Relaxed point defects in Sc3Si5 (P-62m)

Each is one defect in a periodic cell, named by the atoms that it adds and removes. Nearby atoms may have rearranged, and its site needn't be the most stable one. Unless it was free, the lattice is the bulk crystal's, which may come from another functional.

Sb in place of one Sc atom (SbSc17Si30), relaxed in r2SCAN:
48
Lattice="6.3018 0 -7.7682 -3.1509 5.4575 -7.7682 3.1509 5.4575 7.7682" pbc="T T T"
Si 3.939 4.084 -9.723
Si 1.596 5.457 -9.739
Si 3.939 6.831 -9.723
Sc 5.214 1.913 -7.766
Sc 2.043 3.506 -7.77
Sb -1.877 5.457 -7.767
Sc 5.397 5.457 -7.782
Sc 2.043 7.409 -7.77
Sc 5.214 9.002 -7.766
Si 0.039 3.646 -5.86
Si 0.039 7.269 -5.86
Si 3.16 1.84 -5.825
Si 6.306 3.7 -5.841
Si 3.955 4.093 -5.823
Si 1.581 5.457 -5.823
Si 3.955 6.822 -5.823
Si 6.306 7.215 -5.841
Si 3.16 9.075 -5.825
Si 7.153 1.536 -5.663
Si 7.153 9.378 -5.663
Sc 5.165 1.999 -3.884
Sc 2.043 3.519 -3.888
Sc -0.869 5.457 -3.86
Sc 5.437 5.457 -3.871
Sc 2.043 7.396 -3.888
Sc 5.165 8.916 -3.884
Si 0.87 1.532 -2.103
Si 0.87 9.383 -2.103
Si 3.971 4.075 -1.961
Si 1.593 5.457 -1.953
Si 7.821 5.457 -1.96
Si 3.971 6.84 -1.961
Si 3.198 1.815 -1.906
Si 6.311 3.635 -1.935
Si -0.006 3.679 -1.939
Si -0.006 7.236 -1.939
Si 6.311 7.28 -1.935
Si 3.198 9.1 -1.906
Sc 2.055 3.543 0
Sc 5.423 5.457 0.012
Sc 2.055 7.372 0
Si 3.973 4.062 1.97
Si 1.635 5.457 1.96
Si 7.805 5.457 1.972
Si 3.973 6.853 1.97
Sc 5.471 5.457 3.85
Sc 2.026 3.51 3.888
Sc 2.026 7.405 3.888

Sb in place of one Si atom (SbSc18Si29), relaxed in r2SCAN:
48
Lattice="6.3018 0 -7.7682 -3.1509 5.4575 -7.7682 3.1509 5.4575 7.7682" pbc="T T T"
Si 3.906 4.133 -13.59
Si 3.906 6.782 -13.59
Si 3.939 4.078 -9.699
Si 1.576 5.457 -9.689
Si 3.939 6.837 -9.699
Sc 5.166 1.956 -7.763
Sc 2.009 3.4 -7.803
Sc -0.916 5.457 -7.768
Sc 2.009 7.515 -7.803
Sc 5.166 8.959 -7.763
Sc 5.421 5.457 -7.748
Si 4.723 0 -5.822
Si 3.128 1.764 -5.825
Si -0.096 3.533 -5.827
Si 6.363 3.61 -5.829
Si 4.051 3.919 -5.827
Sb 1.656 5.457 -5.824
Si 4.051 6.996 -5.827
Si 6.363 7.305 -5.829
Si -0.096 7.382 -5.827
Si 3.128 9.151 -5.825
Sc 5.171 1.952 -3.881
Sc -0.924 5.457 -3.872
Sc 5.426 5.457 -3.917
Sc 5.171 8.962 -3.881
Sc 1.998 3.395 -3.848
Sc 1.998 7.52 -3.848
Si 6.304 3.65 -1.964
Si 3.945 4.085 -1.97
Si 1.558 5.457 -1.971
Si 3.945 6.83 -1.97
Si 6.304 7.265 -1.964
Si 0.799 1.388 -1.926
Si 3.159 1.81 -1.927
Si -0.012 3.644 -1.935
Si 7.879 5.457 -1.935
Si -0.012 7.271 -1.935
Si 3.159 9.105 -1.927
Si 0.799 9.527 -1.926
Sc 2.023 3.525 -0.032
Sc 5.406 5.457 -0.027
Sc 2.023 7.39 -0.032
Si 3.925 4.137 1.94
Si 1.568 5.457 1.94
Si 3.925 6.778 1.94
Sc 2.025 3.522 3.907
Sc 5.414 5.457 3.911
Sc 2.025 7.393 3.907

Zr in place of one Sc atom (Sc17Si30Zr), relaxed in r2SCAN:
48
Lattice="6.3018 0 -7.7682 -3.1509 5.4575 -7.7682 3.1509 5.4575 7.7682" pbc="T T T"
Si 3.947 4.085 -9.708
Si 1.569 5.457 -9.705
Si 3.947 6.83 -9.708
Sc 5.175 1.951 -7.768
Sc 2.02 3.501 -7.768
Zr -0.908 5.457 -7.769
Sc 5.414 5.457 -7.764
Sc 2.02 7.414 -7.768
Sc 5.175 8.964 -7.768
Si 3.15 1.82 -5.827
Si 0.004 3.639 -5.823
Si 6.3 3.638 -5.828
Si 3.944 4.081 -5.827
Si 1.577 5.457 -5.829
Si 3.944 6.834 -5.827
Si 0.004 7.276 -5.823
Si 6.3 7.277 -5.828
Si 3.15 9.095 -5.827
Sc 5.172 1.953 -3.884
Sc 2.02 3.497 -3.883
Sc -0.892 5.457 -3.893
Sc 5.417 5.457 -3.885
Sc 2.02 7.418 -3.883
Sc 5.172 8.962 -3.884
Si 0.789 1.381 -1.947
Si 3.151 1.82 -1.945
Si 0 3.641 -1.939
Si 6.302 3.634 -1.943
Si 3.947 4.079 -1.939
Si 1.564 5.457 -1.942
Si 7.854 5.457 -1.945
Si 3.947 6.836 -1.939
Si 0 7.274 -1.939
Si 6.302 7.281 -1.943
Si 3.151 9.095 -1.945
Si 0.789 9.534 -1.947
Sc 2.021 3.495 0
Sc 5.421 5.457 -0.003
Sc 2.021 7.42 0
Si 0.792 1.382 1.946
Si 3.947 4.083 1.938
Si 1.557 5.457 1.94
Si 7.855 5.457 1.944
Si 3.947 6.832 1.938
Si 0.792 9.533 1.946
Sc 2.02 3.495 3.883
Sc 5.415 5.457 3.894
Sc 2.02 7.42 3.883

Zr in place of one Si atom (Sc18Si29Zr), relaxed in r2SCAN:
48
Lattice="6.3018 0 -7.7682 -3.1509 5.4575 -7.7682 3.1509 5.4575 7.7682" pbc="T T T"
Si 2.031 5.457 -13.576
Si 3.929 4.006 -9.685
Si 3.929 6.909 -9.685
Si 1.648 5.457 -9.414
Sc 5.15 1.938 -7.779
Sc 1.986 3.199 -7.788
Sc 1.986 7.716 -7.788
Sc 5.15 8.977 -7.779
Sc -0.923 5.457 -7.701
Sc 5.227 5.457 -7.712
Si 3.201 1.488 -5.829
Si 0.087 3.638 -5.826
Si 3.921 3.73 -5.819
Si 6.258 3.699 -5.828
Zr 1.97 5.457 -5.81
Si 3.921 7.185 -5.819
Si 6.258 7.216 -5.828
Si 0.087 7.277 -5.826
Si 3.201 9.427 -5.829
Sc 5.237 5.457 -3.961
Sc 1.965 3.185 -3.858
Sc -0.932 5.457 -3.905
Sc 1.965 7.73 -3.858
Sc 5.158 1.899 -3.831
Sc 5.158 9.016 -3.831
Si 1.606 5.457 -2.221
Si 6.277 3.702 -2.016
Si 3.889 4.027 -2.021
Si 7.897 5.457 -1.955
Si 3.889 6.888 -2.021
Si 6.277 7.213 -2.016
Si 0.778 1.402 -1.888
Si 3.155 1.756 -1.867
Si -0.023 3.666 -1.949
Si -0.023 7.249 -1.949
Si 3.155 9.158 -1.867
Si 0.778 9.513 -1.888
Sc 5.303 5.457 -0.126
Sc 1.968 3.541 -0.047
Sc 1.968 7.374 -0.047
Si 3.908 4.143 1.927
Si 1.607 5.457 1.916
Si 3.908 6.772 1.927
Si 0.884 1.564 1.952
Si 0.884 9.351 1.952
Sc 1.988 3.514 3.883
Sc 1.988 7.401 3.883
Sc 5.316 5.457 3.985

Zn in place of one Sc atom (Sc17Si30Zn), relaxed in r2SCAN:
48
Lattice="6.3018 0 -7.7682 -3.1509 5.4575 -7.7682 3.1509 5.4575 7.7682" pbc="T T T"
Si 3.975 4.066 -9.725
Si 1.637 5.457 -9.742
Si 3.975 6.849 -9.725
Sc 5.157 2.008 -7.766
Sc 2.049 3.516 -7.77
Zn -2.379 5.457 -7.766
Sc 5.444 5.457 -7.779
Sc 2.049 7.399 -7.77
Sc 5.157 8.907 -7.766
Si 0.038 3.683 -5.873
Si 0.038 7.232 -5.873
Si 3.165 1.831 -5.827
Si 6.338 3.657 -5.829
Si -2.293 4.031 -5.77
Si 3.981 4.078 -5.822
Si 1.629 5.457 -5.809
Si 3.981 6.837 -5.822
Si -2.293 6.884 -5.77
Si 6.338 7.258 -5.829
Si 3.165 9.084 -5.827
Sc 5.186 1.982 -3.899
Sc 2.048 3.492 -3.884
Sc -0.833 5.457 -3.854
Sc 5.448 5.457 -3.88
Sc 2.048 7.423 -3.884
Sc 5.186 8.933 -3.899
Si 0.868 1.426 -1.992
Si 3.969 4.053 -1.959
Si 3.969 6.862 -1.959
Si 0.868 9.489 -1.992
Si 3.196 1.779 -1.899
Si 0.032 3.646 -1.941
Si 6.315 3.64 -1.94
Si 1.601 5.457 -1.937
Si 7.853 5.457 -1.933
Si 0.032 7.269 -1.941
Si 6.315 7.275 -1.94
Si 3.196 9.136 -1.899
Sc 2.059 3.48 0.002
Sc 5.415 5.457 0.01
Sc 2.059 7.435 0.002
Si 7.832 5.457 1.933
Si 3.971 4.035 1.964
Si 1.628 5.457 1.954
Si 3.971 6.88 1.964
Sc 5.458 5.457 3.849
Sc 2.049 3.497 3.9
Sc 2.049 7.418 3.9

Zn in place of one Si atom (Sc18Si29Zn), relaxed in r2SCAN:
48
Lattice="6.3018 0 -7.7682 -3.1509 5.4575 -7.7682 3.1509 5.4575 7.7682" pbc="T T T"
Si 3.944 4.07 -9.71
Si 1.563 5.457 -9.661
Si 3.944 6.845 -9.71
Sc 5.167 1.964 -7.765
Sc 2.015 3.417 -7.799
Sc -0.878 5.457 -7.777
Sc 5.407 5.457 -7.767
Sc 2.015 7.498 -7.799
Sc 5.167 8.951 -7.765
Si 4.718 0 -5.818
Si 3.155 1.813 -5.825
Si 0.037 3.649 -5.827
Si 6.271 3.636 -5.827
Si 3.896 4.112 -5.826
Zn 1.619 5.457 -5.825
Si 3.896 6.803 -5.826
Si 0.037 7.266 -5.827
Si 6.271 7.279 -5.827
Si 3.155 9.102 -5.825
Sc 5.167 1.961 -3.88
Sc 2.011 3.417 -3.851
Sc -0.88 5.457 -3.871
Sc 5.408 5.457 -3.889
Sc 2.011 7.498 -3.851
Sc 5.167 8.954 -3.88
Si 6.306 3.653 -1.956
Si 1.555 5.457 -1.986
Si 6.306 7.262 -1.956
Si 0.798 1.385 -1.941
Si 3.153 1.814 -1.931
Si -0.006 3.635 -1.939
Si 3.948 4.074 -1.942
Si 7.883 5.457 -1.947
Si 3.948 6.841 -1.942
Si -0.006 7.28 -1.939
Si 3.153 9.101 -1.931
Si 0.798 9.53 -1.941
Sc 2.005 3.495 0
Sc 5.426 5.457 -0.006
Sc 2.005 7.42 0
Si 0.831 1.41 1.942
Si 3.949 4.077 1.941
Si 1.531 5.457 1.937
Si 3.949 6.838 1.941
Si 0.831 9.505 1.942
Sc 2.01 3.49 3.875
Sc 5.425 5.457 3.889
Sc 2.01 7.425 3.875

Cu in place of one Sc atom (CuSc17Si30), relaxed in r2SCAN:
48
Lattice="6.3018 0 -7.7682 -3.1509 5.4575 -7.7682 3.1509 5.4575 7.7682" pbc="T T T"
Si 3.988 4.055 -9.724
Si 1.638 5.457 -9.74
Si 3.988 6.86 -9.724
Sc 5.139 2.02 -7.766
Sc 2.045 3.51 -7.771
Cu -2.423 5.457 -7.765
Sc 5.465 5.457 -7.778
Sc 2.045 7.405 -7.771
Sc 5.139 8.895 -7.766
Si 0.032 3.693 -5.872
Si 0.032 7.222 -5.872
Si 3.167 1.825 -5.825
Si 6.348 3.631 -5.827
Si -2.303 4.092 -5.824
Si 3.99 4.07 -5.823
Si 1.636 5.457 -5.81
Si -2.303 6.823 -5.824
Si 3.99 6.845 -5.823
Si 6.348 7.284 -5.827
Si 3.167 9.09 -5.825
Sc 5.192 1.979 -3.904
Sc 2.046 3.487 -3.886
Sc 5.454 5.457 -3.888
Sc 2.046 7.428 -3.886
Sc 5.192 8.936 -3.904
Sc -0.825 5.457 -3.846
Si 3.968 4.045 -1.96
Si 3.968 6.87 -1.96
Si 0.855 1.367 -1.936
Si 3.191 1.77 -1.902
Si 0.043 3.622 -1.939
Si 6.315 3.645 -1.944
Si 1.589 5.457 -1.93
Si 7.874 5.457 -1.93
Si 0.043 7.293 -1.939
Si 6.315 7.27 -1.944
Si 3.191 9.145 -1.902
Si 0.855 9.548 -1.936
Sc 2.055 3.449 0.002
Sc 5.42 5.457 0.009
Sc 2.055 7.466 0.002
Si 1.61 5.457 1.945
Si 7.853 5.457 1.929
Si 3.971 4.026 1.963
Si 3.971 6.889 1.963
Sc 2.055 3.499 3.906
Sc 5.453 5.457 3.851
Sc 2.055 7.416 3.906

Cu in place of one Si atom (CuSc18Si29), relaxed in r2SCAN:
48
Lattice="6.3018 0 -7.7682 -3.1509 5.4575 -7.7682 3.1509 5.4575 7.7682" pbc="T T T"
Si 3.93 4.117 -13.595
Si 3.946 4.078 -9.704
Si 1.56 5.455 -9.713
Si 3.963 6.841 -9.713
Sc 5.155 1.959 -7.772
Sc 2.016 3.488 -7.762
Sc -0.877 5.46 -7.762
Sc 5.421 5.472 -7.772
Sc 2.028 7.422 -7.779
Sc 5.162 8.96 -7.779
Si 3.126 1.806 -5.826
Si 0 3.638 -5.822
Cu 6.302 3.638 -5.825
Si 4.039 3.979 -5.823
Si 1.601 5.453 -5.827
Si 3.943 6.827 -5.829
Si 0.024 7.262 -5.826
Si 6.303 7.305 -5.826
Si 3.151 9.096 -5.833
Sc 5.156 1.955 -3.878
Sc 2.013 3.485 -3.885
Sc -0.873 5.458 -3.885
Sc 5.416 5.472 -3.878
Sc 2.027 7.42 -3.882
Sc 5.164 8.96 -3.882
Si 6.302 3.638 -1.986
Si 0.797 1.378 -1.936
Si 3.146 1.811 -1.942
Si 0 3.638 -1.907
Si 3.943 4.063 -1.945
Si 1.559 5.459 -1.936
Si 7.849 5.469 -1.945
Si 3.945 6.837 -1.944
Si 0.009 7.277 -1.942
Si 6.297 7.285 -1.942
Si 3.151 9.096 -1.935
Si 0.798 9.538 -1.944
Sc 2.028 3.484 -0.003
Sc 5.414 5.448 -0.011
Sc 2.012 7.425 0.007
Si 0.836 1.509 1.945
Si 3.94 4.087 1.94
Si 1.426 5.427 1.945
Si 7.871 5.459 1.94
Si 3.923 6.802 1.942
Sc 2.031 3.488 3.891
Sc 5.413 5.45 3.887
Sc 2.012 7.43 3.883

Mo in place of one Sc atom (MoSc17Si30), relaxed in r2SCAN:
48
Lattice="6.3018 0 -7.7682 -3.1509 5.4575 -7.7682 3.1509 5.4575 7.7682" pbc="T T T"
Si 3.988 4.033 -9.701
Si 1.794 5.457 -9.742
Si 3.988 6.882 -9.701
Sc 5.163 1.928 -7.766
Sc 2.016 3.56 -7.768
Mo -1.16 5.457 -7.779
Sc 5.427 5.457 -7.761
Sc 2.016 7.355 -7.768
Sc 5.163 8.987 -7.766
Si 0.011 3.763 -5.88
Si -2.346 4.134 -5.858
Si -2.346 6.781 -5.858
Si 0.011 7.152 -5.88
Si 3.115 1.825 -5.838
Si 6.327 3.612 -5.834
Si 3.983 4.035 -5.826
Si 1.783 5.457 -5.768
Si 3.983 6.88 -5.826
Si 6.327 7.303 -5.834
Si 3.115 9.09 -5.838
Sc 5.173 1.93 -3.898
Sc 2.022 3.478 -3.867
Sc -0.912 5.457 -3.851
Sc 5.41 5.457 -3.875
Sc 2.022 7.437 -3.867
Sc 5.173 8.985 -3.898
Si 7.797 5.457 -1.958
Si 0.792 1.327 -1.911
Si 3.157 1.688 -1.896
Si 0.026 3.617 -1.923
Si 6.276 3.631 -1.936
Si 3.924 3.999 -1.926
Si 1.572 5.457 -1.909
Si 3.924 6.916 -1.926
Si 0.026 7.298 -1.923
Si 6.276 7.284 -1.936
Si 3.157 9.227 -1.896
Si 0.792 9.588 -1.911
Sc 2.015 3.421 -0.002
Sc 5.368 5.457 -0.005
Sc 2.015 7.494 -0.002
Si 3.913 4.01 1.918
Si 1.571 5.457 1.915
Si 7.783 5.457 1.938
Si 3.913 6.905 1.918
Sc 5.341 5.457 3.84
Sc 2.027 3.478 3.88
Sc 2.027 7.437 3.88

Mo in place of one Si atom (MoSc18Si29), relaxed in r2SCAN:
48
Lattice="6.3018 0 -7.7682 -3.1509 5.4575 -7.7682 3.1509 5.4575 7.7682" pbc="T T T"
Si 1.72 5.457 -13.588
Si 3.94 4.035 -9.71
Si 3.94 6.88 -9.71
Si 1.573 5.457 -9.619
Sc 5.15 1.952 -7.774
Sc 2.009 3.385 -7.806
Sc -0.881 5.457 -7.755
Sc 2.009 7.53 -7.806
Sc 5.15 8.963 -7.774
Sc 5.275 5.457 -7.748
Si 3.147 1.676 -5.823
Si 0.123 3.709 -5.831
Si 6.255 3.678 -5.827
Si 3.898 3.895 -5.825
Mo 1.948 5.457 -5.839
Si 3.898 7.02 -5.825
Si 0.123 7.206 -5.831
Si 6.255 7.237 -5.827
Si 3.147 9.239 -5.823
Sc 5.15 1.942 -3.867
Sc -0.874 5.457 -3.884
Sc 5.265 5.457 -3.918
Sc 5.15 8.973 -3.867
Sc 1.998 3.4 -3.85
Sc 1.998 7.515 -3.85
Si 6.296 3.685 -1.983
Si 3.924 4.052 -1.959
Si 1.572 5.457 -2.006
Si 7.9 5.457 -1.96
Si 3.924 6.863 -1.959
Si 6.296 7.23 -1.983
Si 0.784 1.399 -1.924
Si 3.141 1.79 -1.91
Si -0.015 3.653 -1.936
Si -0.015 7.262 -1.936
Si 3.141 9.125 -1.91
Si 0.784 9.516 -1.924
Sc 1.992 3.502 0.005
Sc 5.366 5.457 -0.041
Sc 1.992 7.413 0.005
Si 0.868 1.477 1.947
Si 3.915 4.091 1.939
Si 1.561 5.457 1.939
Si 3.915 6.824 1.939
Si 0.868 9.438 1.947
Sc 2.002 3.484 3.872
Sc 5.359 5.457 3.925
Sc 2.002 7.43 3.872

Pd in place of one Sc atom (PdSc17Si30), relaxed in r2SCAN:
48
Lattice="6.3018 0 -7.7682 -3.1509 5.4575 -7.7682 3.1509 5.4575 7.7682" pbc="T T T"
Si 3.982 4.055 -9.714
Si 1.642 5.457 -9.741
Si 3.982 6.86 -9.714
Sc 5.13 1.98 -7.766
Sc 2.037 3.507 -7.768
Pd -2.141 5.457 -7.768
Sc 5.465 5.457 -7.775
Sc 2.037 7.408 -7.768
Sc 5.13 8.935 -7.766
Si 0.041 3.695 -5.856
Si 0.041 7.22 -5.856
Si 3.155 1.834 -5.82
Si 6.337 3.631 -5.832
Si -2.307 4.074 -5.781
Si 3.985 4.07 -5.824
Si 1.644 5.457 -5.801
Si -2.307 6.841 -5.781
Si 3.985 6.845 -5.824
Si 6.337 7.284 -5.832
Si 3.155 9.081 -5.82
Sc 5.185 1.986 -3.899
Sc 2.043 3.483 -3.873
Sc 5.465 5.457 -3.889
Sc 2.043 7.432 -3.873
Sc 5.185 8.929 -3.899
Sc -0.819 5.457 -3.825
Si 0.85 1.383 -1.983
Si 3.962 4.05 -1.957
Si 7.837 5.457 -1.966
Si 3.962 6.865 -1.957
Si 0.85 9.532 -1.983
Si 3.197 1.77 -1.913
Si 0.033 3.619 -1.933
Si 6.303 3.637 -1.949
Si 1.578 5.457 -1.912
Si 0.033 7.296 -1.933
Si 6.303 7.278 -1.949
Si 3.197 9.145 -1.913
Sc 2.034 3.383 0.001
Sc 5.44 5.457 0.007
Sc 2.034 7.532 0.001
Si 1.595 5.457 1.923
Si 3.965 4.028 1.952
Si 7.823 5.457 1.956
Si 3.965 6.887 1.952
Sc 5.462 5.457 3.832
Sc 2.043 3.492 3.888
Sc 2.043 7.423 3.888

Pd in place of one Si atom (PdSc18Si29), relaxed in r2SCAN:
48
Lattice="6.3018 0 -7.7682 -3.1509 5.4575 -7.7682 3.1509 5.4575 7.7682" pbc="T T T"
Si 1.575 5.457 -13.587
Si 3.944 4.057 -9.719
Si 1.581 5.457 -9.658
Si 3.944 6.858 -9.719
Sc 5.166 1.96 -7.757
Sc 2.014 3.385 -7.834
Sc -0.867 5.457 -7.782
Sc 5.388 5.457 -7.773
Sc 2.014 7.53 -7.834
Sc 5.166 8.955 -7.757
Si 3.15 1.806 -5.822
Si 6.239 3.633 -5.827
Si 0.085 3.668 -5.826
Si 3.849 4.112 -5.828
Pd 1.684 5.457 -5.829
Si 3.849 6.803 -5.828
Si 0.085 7.247 -5.826
Si 6.239 7.282 -5.827
Si 3.15 9.109 -5.822
Sc 5.166 1.961 -3.89
Sc -0.868 5.457 -3.86
Sc 5.388 5.457 -3.89
Sc 5.166 8.954 -3.89
Sc 2 3.395 -3.816
Sc 2 7.52 -3.816
Si 6.308 3.665 -1.97
Si 1.555 5.457 -1.973
Si 7.896 5.457 -1.958
Si 6.308 7.25 -1.97
Si 0.801 1.391 -1.935
Si 3.159 1.806 -1.925
Si -0.009 3.634 -1.933
Si 3.946 4.068 -1.94
Si 3.946 6.847 -1.94
Si -0.009 7.281 -1.933
Si 3.159 9.109 -1.925
Si 0.801 9.524 -1.935
Sc 1.998 3.483 0.015
Sc 5.428 5.457 -0.013
Sc 1.998 7.432 0.015
Si 0.87 1.424 1.944
Si 3.947 4.073 1.939
Si 1.48 5.457 1.936
Si 3.947 6.842 1.939
Si 0.87 9.491 1.944
Sc 2.01 3.482 3.861
Sc 5.417 5.457 3.899
Sc 2.01 7.433 3.861

W in place of one Sc atom (Sc17Si30W), relaxed in r2SCAN:
48
Lattice="6.3018 0 -7.7682 -3.1509 5.4575 -7.7682 3.1509 5.4575 7.7682" pbc="T T T"
Si 3.994 4.018 -9.698
Si 1.85 5.457 -9.747
Si 3.994 6.897 -9.698
Sc 5.162 1.924 -7.767
Sc 2.015 3.57 -7.768
W -1.152 5.457 -7.776
Sc 5.423 5.457 -7.761
Sc 2.015 7.345 -7.768
Sc 5.162 8.991 -7.767
Si 0.012 3.789 -5.883
Si -2.349 4.133 -5.856
Si -2.349 6.782 -5.856
Si 0.012 7.126 -5.883
Si 3.11 1.824 -5.842
Si 6.329 3.614 -5.835
Si 3.988 4.024 -5.827
Si 1.826 5.457 -5.758
Si 3.988 6.89 -5.827
Si 6.329 7.301 -5.835
Si 3.11 9.091 -5.842
Sc 5.17 1.927 -3.899
Sc 2.02 3.473 -3.865
Sc 5.398 5.457 -3.873
Sc 2.02 7.442 -3.865
Sc 5.17 8.988 -3.899
Sc -0.921 5.457 -3.843
Si 7.79 5.457 -1.959
Si 0.79 1.326 -1.912
Si 3.161 1.658 -1.894
Si 0.029 3.617 -1.921
Si 6.27 3.634 -1.934
Si 3.918 3.984 -1.922
Si 1.574 5.457 -1.906
Si 3.918 6.931 -1.922
Si 0.029 7.298 -1.921
Si 6.27 7.281 -1.934
Si 3.161 9.257 -1.894
Si 0.79 9.589 -1.912
Sc 2.011 3.408 -0.003
Sc 5.356 5.457 -0.005
Sc 2.011 7.507 -0.003
Si 3.905 3.996 1.912
Si 1.577 5.457 1.91
Si 7.776 5.457 1.936
Si 3.905 6.919 1.912
Sc 5.327 5.457 3.829
Sc 2.024 3.475 3.879
Sc 2.024 7.44 3.879

W in place of one Si atom (Sc18Si29W), relaxed in r2SCAN:
48
Lattice="6.3018 0 -7.7682 -3.1509 5.4575 -7.7682 3.1509 5.4575 7.7682" pbc="T T T"
Si 1.718 5.457 -13.589
Si 3.941 4.034 -9.711
Si 3.941 6.881 -9.711
Si 1.572 5.457 -9.631
Sc 5.15 1.951 -7.775
Sc 2.01 3.389 -7.81
Sc -0.875 5.457 -7.753
Sc 2.01 7.526 -7.81
Sc 5.15 8.964 -7.775
Sc 5.268 5.457 -7.747
Si 3.147 1.677 -5.823
Si 0.123 3.707 -5.83
Si 6.254 3.68 -5.828
Si 3.895 3.894 -5.826
W 1.942 5.457 -5.838
Si 3.895 7.021 -5.826
Si 0.123 7.208 -5.83
Si 6.254 7.235 -5.828
Si 3.147 9.238 -5.823
Sc 5.15 1.943 -3.868
Sc -0.869 5.457 -3.886
Sc 5.256 5.457 -3.919
Sc 5.15 8.972 -3.868
Sc 2 3.404 -3.845
Sc 2 7.511 -3.845
Si 6.297 3.688 -1.984
Si 3.926 4.051 -1.958
Si 1.571 5.457 -1.996
Si 7.906 5.457 -1.959
Si 3.926 6.864 -1.958
Si 6.297 7.227 -1.984
Si 0.784 1.399 -1.923
Si 3.141 1.789 -1.909
Si -0.014 3.653 -1.936
Si -0.014 7.262 -1.936
Si 3.141 9.126 -1.909
Si 0.784 9.516 -1.923
Sc 1.992 3.502 0.005
Sc 5.368 5.457 -0.041
Sc 1.992 7.413 0.005
Si 0.868 1.477 1.947
Si 3.915 4.093 1.939
Si 1.562 5.457 1.94
Si 3.915 6.822 1.939
Si 0.868 9.438 1.947
Sc 2.002 3.486 3.873
Sc 5.359 5.457 3.925
Sc 2.002 7.429 3.873

Co in place of one Sc atom (CoSc17Si30), relaxed in r2SCAN:
48
Lattice="6.3018 0 -7.7682 -3.1509 5.4575 -7.7682 3.1509 5.4575 7.7682" pbc="T T T"
Si 1.689 5.457 -13.696
Si 4.005 4.074 -9.757
Si 4.005 6.841 -9.757
Si 1.623 5.457 -9.737
Sc 5.089 2.21 -7.774
Sc 2.051 3.504 -7.769
Co -3.101 5.457 -7.757
Sc 5.498 5.457 -7.774
Sc 2.051 7.411 -7.769
Sc 5.089 8.705 -7.774
Si -2.304 4.152 -5.98
Si -2.304 6.763 -5.98
Si 0.019 3.692 -5.895
Si 0.019 7.223 -5.895
Si 3.21 1.794 -5.823
Si 6.371 3.606 -5.808
Si 4.001 4.084 -5.807
Si 1.631 5.457 -5.818
Si 4.001 6.831 -5.807
Si 6.371 7.309 -5.808
Si 3.21 9.121 -5.823
Sc 5.21 1.966 -3.904
Sc 2.064 3.482 -3.898
Sc -0.819 5.457 -3.894
Sc 5.469 5.457 -3.889
Sc 2.064 7.433 -3.898
Sc 5.21 8.949 -3.904
Si 0.074 3.615 -1.959
Si 3.99 4.025 -1.954
Si 3.99 6.89 -1.954
Si 0.074 7.3 -1.959
Si 3.172 1.769 -1.88
Si 6.353 3.659 -1.943
Si 1.609 5.457 -1.946
Si 6.353 7.256 -1.943
Si 3.172 9.146 -1.88
Si 0.847 1.3 -1.78
Si 7.996 5.457 -1.84
Si 0.847 9.615 -1.78
Sc 2.068 3.484 0.007
Sc 5.416 5.457 0.006
Sc 2.068 7.431 0.007
Si 3.996 4.02 1.968
Si 1.596 5.457 1.962
Si 3.996 6.895 1.968
Sc 2.09 3.52 3.921
Sc 5.418 5.457 3.9
Sc 2.09 7.395 3.921

Co in place of one Si atom (CoSc18Si29), relaxed in r2SCAN:
48
Lattice="6.3018 0 -7.7682 -3.1509 5.4575 -7.7682 3.1509 5.4575 7.7682" pbc="T T T"
Si 3.949 4.058 -9.717
Si 1.56 5.457 -9.703
Si 3.949 6.857 -9.717
Sc 5.166 1.959 -7.758
Sc 2.013 3.46 -7.824
Sc -0.86 5.457 -7.795
Sc 5.387 5.457 -7.761
Sc 2.013 7.455 -7.824
Sc 5.166 8.956 -7.758
Si 3.16 1.846 -5.823
Si 6.213 3.635 -5.826
Si 0.16 3.778 -5.827
Si 3.754 4.209 -5.826
Co 1.718 5.457 -5.828
Si 3.754 6.706 -5.826
Si 0.16 7.137 -5.827
Si 6.213 7.28 -5.826
Si 3.16 9.069 -5.823
Sc 5.167 1.965 -3.897
Sc -0.856 5.457 -3.859
Sc 5.397 5.457 -3.889
Sc 5.167 8.95 -3.897
Sc 2.006 3.473 -3.825
Sc 2.006 7.442 -3.825
Si 6.308 3.661 -1.955
Si 7.887 5.457 -1.965
Si 6.308 7.254 -1.955
Si 0.795 1.392 -1.948
Si 3.15 1.813 -1.941
Si -0.005 3.635 -1.931
Si 3.951 4.071 -1.93
Si 1.551 5.457 -1.924
Si 3.951 6.844 -1.93
Si -0.005 7.28 -1.931
Si 3.15 9.102 -1.941
Si 0.795 9.523 -1.948
Sc 2.005 3.46 0.034
Sc 5.421 5.457 0.007
Sc 2.005 7.455 0.034
Si 0.9 1.441 1.942
Si 3.959 4.012 1.94
Si 1.457 5.457 1.94
Si 7.848 5.457 1.945
Si 3.959 6.903 1.94
Si 0.9 9.474 1.942
Sc 2.012 3.461 3.849
Sc 2.012 7.454 3.849
Sc 5.407 5.457 3.876
